Relaxed structures from a DFT study of interstitial H in amorphous In-Ga-Zn oxide (In:Ga:Zn = 2:1:2)

They can include metastable forms and reference structures, such as a clean host or a free molecule. Learned potentials proposed many of the starting structures, and made any amorphous part.

A periodic cell (Ga14HIn28O91Zn28, charge +1), relaxed in r2SCAN:
162
Lattice="12.817 0 0 0 12.817 0 0 0 12.817" pbc="T T T"
Zn 6.229 0.77 0.044
Zn 8.435 7.91 0.039
O 2.189 5.986 0.14
Ga 3.222 7.541 0.093
In 3.525 1.785 0.203
O 2.288 9.068 0.154
Ga 0.672 12.78 0.158
O 5.934 9.021 0.345
O 7.035 11.835 0.607
O 7.673 6.229 0.746
O 8.859 9.639 0.742
Zn 10.648 10.953 0.655
O 11.941 9.457 0.922
O 11.907 12.46 0.947
O 2.397 3.391 0.991
O 2.144 0.485 1.155
Zn 5.92 7.254 1.23
Zn 11.005 7.775 1.248
O 12.285 2.776 1.28
O 4.118 11.103 1.262
O 9.175 1.371 1.404
O 5.248 1.861 1.418
Zn 11.117 4.385 1.431
Ga 5.852 10.544 1.368
O 12.098 6.098 1.487
Zn 11.157 1.19 1.716
O 4.031 7.128 1.726
Zn 3.082 5.176 1.781
Zn 8.252 12.424 2.001
Ga 1.094 3.006 2.168
Ga 2.903 12.002 2.27
Zn 0.175 9.639 2.534
O 9.752 11.22 2.561
Ga 5.588 3.09 2.718
O 9.681 7.819 2.656
Ga 8.837 9.55 2.704
O 1.308 11.222 2.745
O 7.315 3.714 2.793
In 8.25 5.657 2.753
O 7.006 10.141 2.756
O 4.5 4.584 2.915
O 9.938 4.202 2.952
O 1.267 8.156 3.005
O 1.353 4.677 3.149
O 6.57 7.12 3.187
In 0.311 6.44 3.312
Zn 3.202 8.144 3.288
In 8.77 2.273 3.371
H 5.85 6.55 3.501
O 7.658 0.443 3.629
O 10.685 1.184 3.622
O 1.35 2.026 3.741
O 3.447 12.569 3.895
O 4.243 9.6 3.985
O 12.102 10.263 4.332
In 10.675 11.956 4.278
In 6.265 9.144 4.381
Zn 12.321 1.687 4.542
O 5.27 2.47 4.466
Ga 0.79 11.486 4.467
Zn 10.135 7.648 4.604
In 3.374 1.646 4.718
O 8.714 9.24 4.665
O 8.903 6.07 4.76
O 11.735 6.119 4.797
O 3.258 6.847 4.777
Zn 1.088 3.852 4.92
In 4.222 5.025 4.955
In 10.297 4.464 5.05
Ga 7.403 12.343 5.194
O 12.508 12.747 5.239
In 3.834 11.097 5.427
O 8.756 2.943 5.454
O 12.138 3.34 5.476
O 6.222 5.129 5.611
O 6.125 11.034 5.552
Zn 6.74 3.154 5.672
O 2.822 3.517 5.67
O 1.716 10.748 5.836
O 9.181 11.952 5.754
Zn 7.485 6.677 5.858
O 6.22 8.08 6.123
O 3.776 0.338 6.411
O 10.939 8.247 6.353
In 0.02 9.518 6.448
O 7.177 0.851 6.48
In 9.564 9.944 6.502
O 0.956 7.667 6.585
In 3.07 7.611 6.721
In 12.115 6.433 6.901
O 3.848 9.63 7.109
In 9 1.516 7.198
O 11.017 1.588 7.235
O 10.683 4.766 7.19
O 3.873 5.675 7.175
O 11.378 10.878 7.214
Zn 12.034 12.73 7.268
O 5.832 3.14 7.461
Ga 11.909 3.204 7.5
O 0.589 4.469 7.525
In 5.971 9.69 7.484
In 5.413 1.043 7.552
Zn 2.477 0.643 7.812
In 2.652 4.07 7.776
In 5.91 5.254 7.752
O 7.852 6.247 7.838
O 8.099 9.883 7.971
O 0.654 0.763 8.2
O 5.74 11.708 8.313
O 3.376 2.282 8.486
In 9.182 4.798 8.631
O 8.52 2.906 8.723
O 0.647 9.688 8.768
O 2.79 7.816 8.943
In 2.789 10.001 8.945
O 12.313 6.472 9.075
O 6.062 8.273 9.065
Zn 11.51 10.192 9.117
Zn 7.619 11.495 9.064
O 8.847 0.161 9.219
In 8.194 8.026 9.214
O 2.803 12.108 9.274
O 11.9 3.434 9.417
O 10.262 8.753 9.367
Zn 0.926 7.829 9.481
O 5.832 1.256 9.627
Ga 0.325 4.84 9.559
O 2.198 4.994 9.727
O 5.225 5.056 9.668
In 4.796 3.047 9.87
Zn 3.781 6.377 9.931
O 11.677 11.948 9.888
Zn 7.726 1.69 9.992
In 0.849 12.61 10.059
O 9.222 6.047 10.248
In 4.894 12.148 10.239
In 10.986 7.302 10.596
Ga 10.153 12.683 10.559
O 4.025 10.202 10.694
O 6.754 11.066 10.789
In 5.669 8.879 11.03
O 7.862 8.722 11.202
O 0.108 7.817 11.342
O 10.354 1.484 11.439
In 11.978 2.786 11.498
O 3.705 3.186 11.542
O 0.187 4.621 11.519
O 4.407 7.252 11.545
O 0.619 1.251 11.593
Zn 2.258 4.376 11.783
O 9.598 11.503 11.842
O 7.455 1.952 11.872
O 1.226 11.347 11.872
O 4.511 0.216 12.037
Ga 8.007 10.602 12.099
Zn 8.998 5.456 12.162
Zn 0.523 9.472 12.352
Zn 3.151 10.712 12.389
O 10.207 7.017 12.486
Ga 9.078 2.226 12.605
O 9.985 3.864 12.638
Zn 0.302 6.291 12.642

A periodic cell (Ga14HIn28O91Zn28, charge +1), relaxed in HSE06:
162
Lattice="12.817 0 0 0 12.817 0 0 0 12.817" pbc="T T T"
Zn 6.245 0.788 0.04
Zn 8.429 7.912 0.035
O 2.186 5.969 0.126
Ga 3.226 7.515 0.082
O 2.289 9.036 0.141
In 3.532 1.78 0.227
Ga 0.68 12.772 0.153
O 5.917 9.026 0.346
O 7.034 11.843 0.622
O 8.84 9.638 0.746
Zn 10.658 10.951 0.664
O 7.675 6.227 0.756
O 11.947 9.45 0.926
O 2.417 3.379 1.036
O 11.922 12.463 0.951
O 2.154 0.471 1.146
Zn 5.914 7.262 1.238
Zn 10.991 7.772 1.227
O 12.3 2.779 1.339
O 4.121 11.119 1.264
O 9.182 1.386 1.405
O 5.26 1.893 1.403
Zn 11.112 4.365 1.423
Ga 5.854 10.55 1.365
O 12.088 6.092 1.467
Zn 11.167 1.193 1.713
O 4.019 7.113 1.722
Zn 3.092 5.167 1.785
Zn 8.263 12.43 2.009
Ga 1.105 3.019 2.202
Ga 2.906 12.004 2.282
Zn 0.184 9.635 2.54
O 9.687 7.827 2.647
O 9.754 11.211 2.557
Ga 5.584 3.094 2.725
Ga 8.833 9.545 2.706
O 1.317 11.216 2.749
O 7.312 3.708 2.835
In 8.232 5.645 2.756
O 6.998 10.126 2.756
O 4.505 4.589 2.946
O 9.925 4.211 2.953
O 1.247 8.133 3.019
O 1.348 4.695 3.169
O 6.563 7.109 3.187
In 0.275 6.429 3.285
Zn 3.186 8.146 3.299
In 8.784 2.269 3.37
H 5.843 6.543 3.492
O 7.679 0.447 3.643
O 10.685 1.171 3.619
O 1.363 2.044 3.776
O 3.402 12.576 3.922
O 4.234 9.615 3.988
O 12.114 10.27 4.333
In 10.692 11.946 4.256
O 5.274 2.417 4.441
In 6.247 9.162 4.38
Zn 12.316 1.69 4.539
Ga 0.802 11.49 4.466
Zn 10.113 7.648 4.597
O 8.72 9.228 4.66
In 3.381 1.651 4.75
O 8.884 6.067 4.756
O 11.735 6.121 4.795
O 3.273 6.886 4.817
Zn 1.089 3.856 4.937
In 10.29 4.483 5.038
In 4.2 5.064 4.962
Ga 7.44 12.325 5.195
O 12.512 12.745 5.224
O 8.757 2.955 5.445
In 3.831 11.101 5.433
O 12.12 3.349 5.465
O 6.123 11.048 5.546
Zn 6.732 3.176 5.605
O 6.188 5.139 5.611
O 2.838 3.54 5.672
O 9.208 11.892 5.705
O 1.718 10.741 5.83
Zn 7.458 6.674 5.864
O 6.239 8.12 6.114
O 10.945 8.25 6.344
O 3.795 0.348 6.432
In 0.022 9.527 6.434
O 7.247 0.784 6.525
In 9.57 9.931 6.491
O 0.951 7.689 6.626
In 3.066 7.626 6.75
In 12.112 6.45 6.889
O 3.854 9.641 7.119
In 9.003 1.586 7.205
O 11.014 1.604 7.232
O 10.669 4.786 7.181
O 3.875 5.689 7.193
O 11.386 10.865 7.209
Zn 12.035 12.735 7.248
O 5.865 3.093 7.391
In 5.463 1.018 7.532
Ga 11.894 3.232 7.469
O 0.584 4.49 7.492
In 5.98 9.705 7.481
In 5.9 5.177 7.746
In 2.639 4.104 7.772
O 7.802 6.235 7.847
Zn 2.506 0.653 7.864
O 8.11 9.888 7.96
O 0.667 0.688 8.213
O 5.748 11.705 8.327
O 3.346 2.331 8.48
In 9.164 4.83 8.61
O 8.529 2.939 8.733
O 0.67 9.712 8.796
O 2.797 7.829 8.947
In 2.807 10.006 8.955
O 12.303 6.474 9.062
O 6.074 8.315 9.072
Zn 11.512 10.189 9.106
Zn 7.632 11.499 9.066
In 8.184 8.047 9.219
O 8.849 0.174 9.25
O 2.822 12.101 9.305
O 11.928 3.428 9.38
O 10.249 8.748 9.364
Ga 0.318 4.851 9.541
Zn 0.92 7.84 9.463
O 5.82 1.269 9.605
O 5.198 4.99 9.647
O 2.179 5.009 9.716
In 4.737 3.006 9.896
Zn 3.794 6.369 9.919
O 11.666 11.925 9.922
Zn 7.719 1.7 9.987
In 0.842 12.556 10.059
O 9.223 6.054 10.229
In 4.909 12.144 10.25
In 10.977 7.305 10.58
Ga 10.15 12.68 10.578
O 4.04 10.206 10.704
O 6.766 11.078 10.799
In 5.67 8.882 11.036
O 7.848 8.725 11.202
O 0.09 7.801 11.331
O 10.368 1.488 11.445
In 11.997 2.752 11.42
O 3.649 3.154 11.549
O 0.173 4.589 11.5
O 4.416 7.248 11.535
O 0.608 1.219 11.573
Zn 2.232 4.367 11.775
O 7.475 1.965 11.869
O 1.227 11.333 11.879
O 9.594 11.512 11.868
O 4.539 0.261 12.017
Ga 8.007 10.61 12.112
Zn 8.996 5.459 12.152
Zn 0.522 9.448 12.353
Zn 3.145 10.682 12.399
O 10.196 7.027 12.46
Ga 9.091 2.236 12.604
O 9.974 3.872 12.639
Zn 0.298 6.271 12.623

A periodic cell (Ga14HIn28O91Zn28, net moment 1 μB), relaxed in r2SCAN:
162
Lattice="12.817 0 0 0 12.817 0 0 0 12.817" pbc="T T T"
Zn 6.209 0.713 0.021
O 2.189 5.96 0.135
Ga 3.245 7.499 0.111
Zn 8.37 7.891 0.094
In 3.502 1.75 0.191
O 2.33 9.046 0.175
Ga 0.663 12.747 0.16
O 5.856 8.979 0.404
O 7.024 11.802 0.622
Zn 10.639 10.937 0.66
O 7.605 6.264 0.849
O 8.846 9.621 0.757
O 2.312 3.34 0.918
O 11.912 9.43 0.916
O 11.897 12.448 0.957
O 2.131 0.452 1.155
O 12.209 2.783 1.204
Zn 10.957 7.743 1.208
O 4.119 11.129 1.3
O 9.145 1.379 1.41
O 5.23 1.775 1.4
Zn 11.029 4.404 1.405
Zn 5.88 7.28 1.43
Ga 5.839 10.524 1.401
O 12.065 6.086 1.468
Zn 11.127 1.183 1.699
Zn 2.997 5.093 1.76
O 3.955 7.103 1.812
Zn 8.247 12.415 2.002
Ga 1.017 2.98 2.109
Ga 2.87 11.99 2.298
Zn 0.063 9.643 2.576
O 9.756 11.215 2.566
Ga 5.572 2.974 2.719
O 9.728 7.853 2.687
Ga 8.844 9.545 2.732
O 1.281 11.171 2.736
O 4.458 4.453 2.807
In 8.159 5.669 2.842
O 7.012 10.129 2.776
O 7.264 3.694 2.868
O 9.893 4.213 2.962
O 1.184 8.164 3.018
O 1.312 4.667 3.078
In 0.269 6.42 3.29
O 6.462 7.044 3.323
Zn 3.089 8.282 3.286
In 8.762 2.268 3.389
O 7.686 0.414 3.646
O 10.689 1.195 3.616
O 1.287 2.018 3.659
O 4.247 9.655 3.954
O 3.257 12.559 3.973
In 4.904 5.851 4.255
In 10.69 11.971 4.274
O 5.33 2.259 4.421
In 6.258 9.087 4.371
O 12.09 10.282 4.357
Zn 12.327 1.706 4.545
Ga 0.824 11.499 4.471
Zn 10.173 7.651 4.621
O 8.706 9.215 4.695
In 3.374 1.656 4.769
O 8.933 6.085 4.796
O 11.735 6.13 4.81
O 3.294 6.956 4.788
Zn 1.145 3.833 4.854
In 10.305 4.46 5.054
Ga 7.418 12.307 5.207
O 12.528 12.758 5.235
O 8.738 2.95 5.461
O 12.154 3.37 5.469
In 3.841 11.095 5.463
Zn 6.66 3.158 5.597
O 6.28 5.144 5.614
O 6.137 10.995 5.554
O 9.204 11.923 5.742
O 2.681 3.312 5.779
O 1.713 10.717 5.842
Zn 7.55 6.718 5.917
O 6.178 8.044 6.136
O 3.81 0.297 6.45
O 10.959 8.246 6.389
O 7.215 0.778 6.525
In 0.028 9.52 6.48
In 9.581 9.94 6.51
O 0.969 7.665 6.589
In 3.072 7.593 6.772
In 12.147 6.413 6.921
O 3.85 9.623 7.131
In 9.005 1.549 7.186
O 11.029 1.599 7.212
O 10.675 4.765 7.202
O 11.383 10.886 7.24
Zn 12.045 12.738 7.256
O 5.884 3.116 7.424
Ga 11.923 3.219 7.492
O 0.582 4.521 7.544
O 3.855 5.779 7.451
In 5.976 9.674 7.491
In 5.439 1.039 7.555
In 2.675 4.067 7.715
In 5.87 5.223 7.713
Zn 2.502 0.672 7.837
O 7.818 6.252 7.85
O 8.109 9.859 7.976
O 0.67 0.73 8.208
O 5.76 11.685 8.317
O 3.414 2.293 8.514
In 9.14 4.803 8.611
O 8.558 2.893 8.751
O 0.634 9.7 8.793
O 2.757 7.852 9.006
In 2.789 9.998 8.971
O 12.315 6.476 9.111
O 6.064 8.282 9.091
Zn 11.502 10.196 9.144
Zn 7.636 11.486 9.063
O 8.867 0.148 9.236
In 8.19 8.024 9.251
O 2.815 12.098 9.287
O 11.947 3.396 9.414
Zn 0.906 7.843 9.532
O 10.25 8.778 9.45
O 5.847 1.242 9.63
Ga 0.345 4.829 9.555
O 2.217 4.942 9.742
O 5.343 5.022 9.7
Zn 3.81 6.331 9.844
In 4.824 3.043 9.895
O 11.68 11.941 9.937
Zn 7.737 1.668 9.992
In 0.856 12.581 10.062
O 9.225 6.102 10.189
In 4.91 12.125 10.228
In 10.978 7.287 10.635
Ga 10.153 12.684 10.588
O 4.04 10.193 10.721
O 6.775 11.078 10.795
In 5.639 8.828 11.067
O 7.821 8.708 11.248
O 0.084 7.808 11.394
O 10.357 1.485 11.469
In 11.997 2.771 11.51
O 0.181 4.613 11.514
O 4.377 7.201 11.521
O 0.631 1.221 11.598
O 3.771 3.194 11.588
H 7.473 4.63 11.576
Zn 2.283 4.362 11.749
O 7.448 1.895 11.875
O 1.232 11.315 11.888
O 9.589 11.503 11.87
O 4.479 0.173 12.023
Zn 8.832 5.433 12.1
Ga 8.003 10.588 12.108
Zn 0.552 9.446 12.411
Zn 3.171 10.715 12.414
O 10.107 6.922 12.492
Ga 9.059 2.241 12.607
O 9.929 3.889 12.631
Zn 0.305 6.252 12.647

A periodic cell (Ga14HIn28O91Zn28, net moment 1 μB), relaxed in HSE06:
162
Lattice="12.817 0 0 0 12.817 0 0 0 12.817" pbc="T T T"
Zn 6.252 0.779 0.001
Ga 3.271 7.429 0.091
Zn 8.381 7.896 0.084
O 2.321 8.951 0.137
O 2.148 5.962 0.159
Ga 0.695 12.764 0.159
In 3.515 1.86 0.299
O 5.771 8.952 0.383
O 6.992 11.829 0.597
Zn 10.668 10.955 0.679
O 7.634 6.221 0.803
O 8.798 9.63 0.754
O 2.262 3.362 0.994
O 11.944 9.449 0.952
O 11.94 12.464 0.968
O 2.186 0.463 1.124
Zn 10.978 7.772 1.242
O 4.147 11.233 1.168
O 12.224 2.788 1.306
O 9.154 1.38 1.404
O 5.263 1.77 1.415
Zn 11.046 4.384 1.425
Zn 5.902 7.256 1.425
Ga 5.831 10.517 1.358
O 12.063 6.088 1.474
Zn 11.142 1.186 1.71
Zn 2.986 5.098 1.797
O 3.97 7.055 1.796
Zn 8.239 12.415 1.99
Ga 1.003 3.014 2.218
Ga 2.927 12.016 2.283
O 9.754 11.214 2.547
Zn 0.153 9.635 2.582
Ga 5.59 2.97 2.734
O 9.692 7.846 2.668
Ga 8.83 9.55 2.716
O 6.986 10.122 2.739
O 1.351 11.184 2.727
O 4.473 4.443 2.819
In 8.176 5.677 2.829
O 7.27 3.698 2.915
O 9.885 4.227 2.97
O 1.214 8.125 3.065
O 1.329 4.69 3.169
In 0.241 6.411 3.292
O 6.477 7.029 3.307
Zn 3.113 8.216 3.342
In 8.784 2.267 3.38
O 7.692 0.429 3.63
O 10.699 1.19 3.626
O 1.337 2.039 3.748
O 4.264 9.634 3.92
O 3.336 12.573 3.955
In 4.961 5.835 4.242
In 10.727 11.959 4.239
O 12.14 10.3 4.332
O 5.321 2.24 4.408
In 6.278 9.091 4.359
Ga 0.858 11.518 4.452
Zn 12.323 1.726 4.578
Zn 10.128 7.651 4.612
O 8.692 9.22 4.665
In 3.385 1.662 4.814
O 8.902 6.081 4.81
O 11.712 6.151 4.806
O 3.37 6.901 4.889
Zn 1.2 3.855 4.957
In 10.299 4.484 5.053
Ga 7.456 12.282 5.169
O 12.552 12.761 5.209
O 8.752 2.956 5.437
In 3.865 11.081 5.43
Zn 6.67 3.177 5.531
O 12.165 3.408 5.472
O 6.138 11.005 5.516
O 6.236 5.145 5.683
O 9.233 11.867 5.663
O 1.743 10.729 5.816
O 2.722 3.303 5.903
Zn 7.525 6.67 5.984
O 6.216 8.066 6.117
O 10.97 8.275 6.36
In 0.045 9.541 6.442
O 3.814 0.301 6.472
O 7.309 0.694 6.54
In 9.577 9.935 6.488
O 0.983 7.678 6.607
In 3.098 7.558 6.828
In 12.136 6.453 6.899
In 9.041 1.593 7.144
O 3.859 9.6 7.112
O 11.06 1.619 7.188
O 10.687 4.798 7.196
O 11.385 10.892 7.204
Zn 12.073 12.745 7.224
O 5.828 3.028 7.295
In 5.513 0.97 7.487
Ga 11.931 3.254 7.47
In 5.985 9.647 7.478
O 0.622 4.515 7.576
In 2.715 4.026 7.842
In 5.923 5.03 7.807
O 3.957 5.79 7.848
Zn 2.545 0.683 7.899
O 7.774 6.181 7.92
O 8.112 9.851 7.957
O 0.696 0.669 8.226
O 5.748 11.609 8.302
O 3.38 2.284 8.714
O 8.577 2.919 8.684
In 9.202 4.815 8.653
O 0.632 9.793 8.762
In 2.793 10.056 8.913
O 2.656 7.948 8.973
Zn 7.641 11.503 9.029
O 12.281 6.496 9.089
O 6.066 8.269 9.096
Zn 11.469 10.217 9.095
O 8.903 0.132 9.252
In 8.18 8.037 9.25
O 2.847 12.103 9.341
O 11.909 3.428 9.396
O 10.227 8.77 9.419
O 5.985 1.124 9.505
Ga 0.303 4.862 9.548
Zn 0.793 7.95 9.48
O 2.172 4.961 9.802
Zn 3.545 6.443 9.813
O 5.834 4.428 9.862
Zn 7.808 1.699 9.954
O 11.683 11.906 9.988
In 0.848 12.536 10.067
In 4.751 2.582 10.24
In 4.95 12.081 10.228
O 9.197 6.06 10.263
H 5.702 5.041 10.594
In 10.943 7.304 10.619
Ga 10.16 12.668 10.605
O 4.053 10.186 10.723
O 6.785 11.087 10.792
In 5.633 8.805 11.054
O 7.795 8.711 11.244
In 12.006 2.747 11.441
O 4.382 7.096 11.44
O 0.052 7.821 11.364
O 10.373 1.483 11.469
O 0.14 4.601 11.511
O 0.632 1.211 11.577
O 4.575 0.672 11.716
O 7.478 1.959 11.836
O 3.858 3.429 11.794
Zn 2.214 4.374 11.789
O 1.241 11.304 11.909
O 9.593 11.514 11.906
Ga 8.008 10.602 12.104
Zn 8.945 5.463 12.185
Zn 0.534 9.428 12.403
Zn 3.118 10.6 12.404
O 10.152 7.03 12.495
Ga 9.079 2.238 12.605
O 9.925 3.882 12.646
Zn 0.272 6.27 12.63

A periodic cell (Ga14HIn28O91Zn28, charge -1), relaxed in r2SCAN:
162
Lattice="12.817 0 0 0 12.817 0 0 0 12.817" pbc="T T T"
Zn 6.201 0.673 0.041
O 2.194 5.981 0.134
Ga 3.249 7.527 0.125
Zn 8.367 7.796 0.083
In 3.498 1.752 0.197
O 2.359 9.091 0.188
Ga 0.652 12.776 0.169
O 5.798 8.988 0.418
O 7.039 11.773 0.63
Zn 10.645 10.926 0.654
O 8.849 9.559 0.758
O 2.338 3.359 0.945
O 11.907 9.414 0.89
O 7.545 6.302 0.96
O 11.888 12.453 0.957
O 2.122 0.472 1.174
Zn 10.928 7.718 1.163
O 12.243 2.78 1.286
O 4.137 11.176 1.332
O 9.162 1.389 1.415
O 5.221 1.765 1.405
Zn 11.036 4.399 1.426
Ga 5.843 10.519 1.421
O 12.068 6.086 1.471
Zn 5.878 7.284 1.469
Zn 11.14 1.197 1.715
Zn 3.005 5.125 1.767
O 3.942 7.112 1.828
Zn 8.271 12.42 1.985
Ga 1.049 3 2.144
Ga 2.842 11.983 2.301
Zn 0.015 9.636 2.577
O 9.765 11.211 2.559
Ga 5.544 2.962 2.735
O 9.816 7.905 2.713
Ga 8.856 9.538 2.727
O 1.25 11.152 2.692
O 4.447 4.453 2.829
O 7.021 10.117 2.787
O 7.24 3.66 2.913
In 8.102 5.643 2.864
O 9.874 4.205 2.966
O 1.167 8.174 3.001
O 1.327 4.69 3.11
In 0.256 6.432 3.298
Zn 3.071 8.314 3.278
In 8.768 2.256 3.391
O 6.412 7.064 3.4
O 7.681 0.402 3.632
O 10.695 1.181 3.634
O 1.31 2.034 3.691
O 4.245 9.679 3.948
O 3.076 12.525 4.027
In 4.853 5.862 4.286
In 10.718 11.959 4.272
O 5.289 2.216 4.422
In 6.254 9.077 4.381
O 12.108 10.289 4.361
Ga 0.889 11.525 4.45
Zn 12.332 1.713 4.557
Zn 10.169 7.653 4.633
O 8.698 9.218 4.708
In 3.329 1.648 4.784
O 8.917 6.09 4.789
O 11.727 6.132 4.822
O 3.25 6.995 4.772
Zn 1.136 3.859 4.887
In 10.289 4.464 5.058
Ga 7.423 12.295 5.193
O 12.569 12.76 5.225
O 8.738 2.933 5.458
O 12.14 3.379 5.466
In 3.845 11.088 5.482
Zn 6.653 3.137 5.578
O 6.261 5.113 5.582
O 6.137 10.993 5.556
O 9.214 11.929 5.734
O 2.648 3.287 5.822
O 1.719 10.685 5.829
Zn 7.514 6.7 5.906
O 6.149 8.039 6.153
O 10.948 8.25 6.404
In 0.023 9.523 6.449
O 3.826 0.287 6.452
O 7.217 0.767 6.508
In 9.586 9.949 6.516
O 0.95 7.667 6.593
In 3.053 7.607 6.766
In 12.127 6.412 6.938
O 3.853 9.633 7.144
In 9.016 1.518 7.173
O 11.042 1.596 7.202
O 10.647 4.765 7.204
O 11.401 10.902 7.222
Zn 12.078 12.749 7.248
O 3.823 5.759 7.325
O 5.906 3.101 7.416
Ga 11.897 3.235 7.502
O 0.56 4.524 7.549
In 5.979 9.664 7.504
In 5.455 1.037 7.559
In 2.661 4.074 7.743
In 5.823 5.212 7.679
Zn 2.525 0.686 7.843
O 7.744 6.207 7.825
O 8.112 9.848 7.973
O 0.691 0.754 8.204
O 5.771 11.684 8.323
O 3.427 2.301 8.524
In 9.082 4.795 8.62
O 8.586 2.859 8.731
O 0.661 9.71 8.788
O 2.776 7.854 8.995
In 2.795 10.015 8.981
O 12.34 6.506 9.113
O 6.084 8.293 9.108
Zn 11.552 10.243 9.137
Zn 7.645 11.466 9.079
O 8.87 0.125 9.221
In 8.215 8.023 9.255
O 2.825 12.12 9.3
O 11.925 3.416 9.426
Zn 0.925 7.853 9.523
O 10.264 8.906 9.51
O 5.859 1.246 9.639
Ga 0.325 4.843 9.567
O 5.235 5.031 9.642
O 2.199 4.959 9.738
In 4.838 3.046 9.908
Zn 3.78 6.344 9.877
O 11.708 11.984 9.928
Zn 7.761 1.685 10.004
O 9.34 6.264 9.994
In 0.872 12.642 10.079
In 4.929 12.128 10.232
In 11.005 7.371 10.631
Ga 10.149 12.656 10.581
O 4.044 10.202 10.722
O 6.781 11.055 10.807
In 5.644 8.83 11.08
H 7.721 4.454 11.26
O 7.818 8.683 11.27
O 10.349 1.448 11.448
O 0.117 7.83 11.401
In 11.939 2.808 11.533
O 0.198 4.62 11.521
O 4.364 7.218 11.528
O 0.616 1.267 11.622
O 3.74 3.175 11.576
Zn 2.269 4.363 11.758
O 7.481 1.767 11.892
Zn 8.87 5.31 11.907
O 1.245 11.353 11.896
O 9.601 11.459 11.859
O 4.457 0.147 12.035
Ga 8.018 10.536 12.115
Zn 0.578 9.471 12.425
Zn 3.199 10.768 12.421
O 10.092 6.836 12.452
Ga 9.074 2.237 12.591
O 10.101 3.808 12.602
Zn 0.304 6.259 12.649

A periodic cell (Ga14HIn28O91Zn28, charge -1), relaxed in HSE06:
162
Lattice="12.817 0 0 0 12.817 0 0 0 12.817" pbc="T T T"
Zn 6.221 0.689 0.033
O 2.192 5.965 0.123
Ga 3.251 7.505 0.113
Zn 8.362 7.795 0.086
In 3.507 1.746 0.219
O 2.349 9.058 0.173
Ga 0.66 12.773 0.165
O 5.794 8.992 0.418
O 7.039 11.78 0.643
Zn 10.655 10.926 0.666
O 8.835 9.556 0.766
O 11.918 9.413 0.895
O 2.348 3.342 0.979
O 7.547 6.303 0.984
O 11.908 12.453 0.97
Zn 10.923 7.721 1.147
O 2.137 0.456 1.167
O 12.247 2.781 1.323
O 4.136 11.176 1.326
O 9.163 1.402 1.418
O 5.237 1.792 1.39
Zn 11.036 4.382 1.429
Ga 5.846 10.523 1.417
O 12.06 6.083 1.456
Zn 5.873 7.291 1.475
Zn 11.143 1.194 1.712
Zn 3.002 5.115 1.762
O 3.931 7.111 1.821
Zn 8.272 12.423 2.002
Ga 1.051 3.005 2.167
Ga 2.855 11.985 2.314
Zn 0.039 9.633 2.579
O 9.764 11.208 2.557
Ga 5.536 2.974 2.727
O 9.835 7.921 2.708
Ga 8.856 9.536 2.732
O 1.272 11.148 2.71
O 4.47 4.48 2.816
O 7.014 10.109 2.789
In 8.08 5.631 2.875
O 7.234 3.654 2.962
O 9.86 4.209 2.968
O 1.154 8.15 3.026
O 1.316 4.699 3.123
In 0.226 6.421 3.279
Zn 3.063 8.306 3.294
In 8.78 2.252 3.392
O 6.404 7.073 3.405
O 7.691 0.412 3.649
O 10.691 1.166 3.631
O 1.308 2.04 3.71
O 4.236 9.685 3.96
O 3.095 12.535 4.036
In 4.849 5.882 4.269
In 10.731 11.948 4.255
O 5.258 2.216 4.396
In 6.24 9.092 4.381
O 12.119 10.294 4.36
Ga 0.888 11.522 4.457
Zn 12.32 1.712 4.555
Zn 10.151 7.652 4.629
O 8.707 9.207 4.705
In 3.327 1.643 4.816
O 8.898 6.087 4.783
O 11.726 6.133 4.822
O 3.275 7.01 4.805
Zn 1.125 3.851 4.895
In 10.281 4.481 5.05
Ga 7.455 12.276 5.196
O 12.564 12.757 5.215
O 8.741 2.944 5.445
Zn 6.64 3.162 5.51
O 12.116 3.383 5.46
In 3.843 11.089 5.487
O 6.22 5.123 5.577
O 6.138 11.004 5.553
O 9.237 11.873 5.689
O 2.631 3.278 5.838
O 1.72 10.686 5.83
Zn 7.486 6.688 5.916
O 6.168 8.076 6.147
O 10.959 8.252 6.401
In 0.03 9.526 6.445
O 3.842 0.288 6.471
In 9.596 9.936 6.508
O 7.282 0.702 6.551
O 0.951 7.68 6.624
In 3.055 7.609 6.788
In 12.124 6.424 6.93
In 9.013 1.589 7.17
O 11.032 1.611 7.208
O 10.628 4.782 7.198
O 3.859 9.639 7.151
O 11.411 10.89 7.216
Zn 12.074 12.756 7.236
O 5.92 3.05 7.34
O 3.819 5.762 7.361
In 5.501 1.004 7.54
Ga 11.875 3.26 7.486
O 0.543 4.539 7.533
In 5.99 9.674 7.502
In 2.636 4.092 7.742
In 5.803 5.133 7.671
O 7.683 6.17 7.824
Zn 2.549 0.691 7.886
O 8.127 9.852 7.963
O 0.703 0.695 8.213
O 5.777 11.676 8.336
O 3.391 2.338 8.53
In 9.056 4.824 8.609
O 8.584 2.89 8.733
O 0.685 9.724 8.806
O 2.788 7.866 8.996
In 2.812 10.019 8.985
O 12.334 6.513 9.101
O 6.107 8.333 9.117
Zn 11.566 10.254 9.129
Zn 7.657 11.47 9.082
O 8.872 0.133 9.26
In 8.215 8.059 9.271
O 2.838 12.113 9.329
O 11.932 3.417 9.408
Zn 0.928 7.859 9.504
O 10.261 8.936 9.527
O 5.849 1.253 9.616
Ga 0.311 4.853 9.556
O 5.213 4.962 9.626
O 2.175 4.969 9.732
In 4.783 3.002 9.931
Zn 3.792 6.328 9.86
O 9.348 6.314 9.937
Zn 7.757 1.69 9.999
O 11.706 11.978 9.956
In 0.869 12.616 10.083
In 4.943 12.121 10.244
In 11.003 7.393 10.61
Ga 10.149 12.65 10.602
O 4.057 10.203 10.728
O 6.793 11.069 10.819
In 5.643 8.829 11.085
H 7.76 4.474 11.18
O 7.805 8.691 11.28
O 0.103 7.818 11.389
O 10.363 1.442 11.466
In 11.939 2.792 11.49
O 0.184 4.599 11.51
O 4.37 7.215 11.517
O 0.6 1.251 11.612
O 3.694 3.149 11.585
Zn 2.244 4.351 11.749
O 7.494 1.798 11.889
Zn 8.906 5.306 11.886
O 1.246 11.347 11.899
O 9.6 11.461 11.884
O 4.489 0.191 12.016
Ga 8.019 10.539 12.128
O 10.089 6.854 12.421
Zn 0.572 9.458 12.414
Zn 3.187 10.731 12.427
Ga 9.086 2.238 12.592
O 10.111 3.803 12.595
Zn 0.301 6.246 12.632
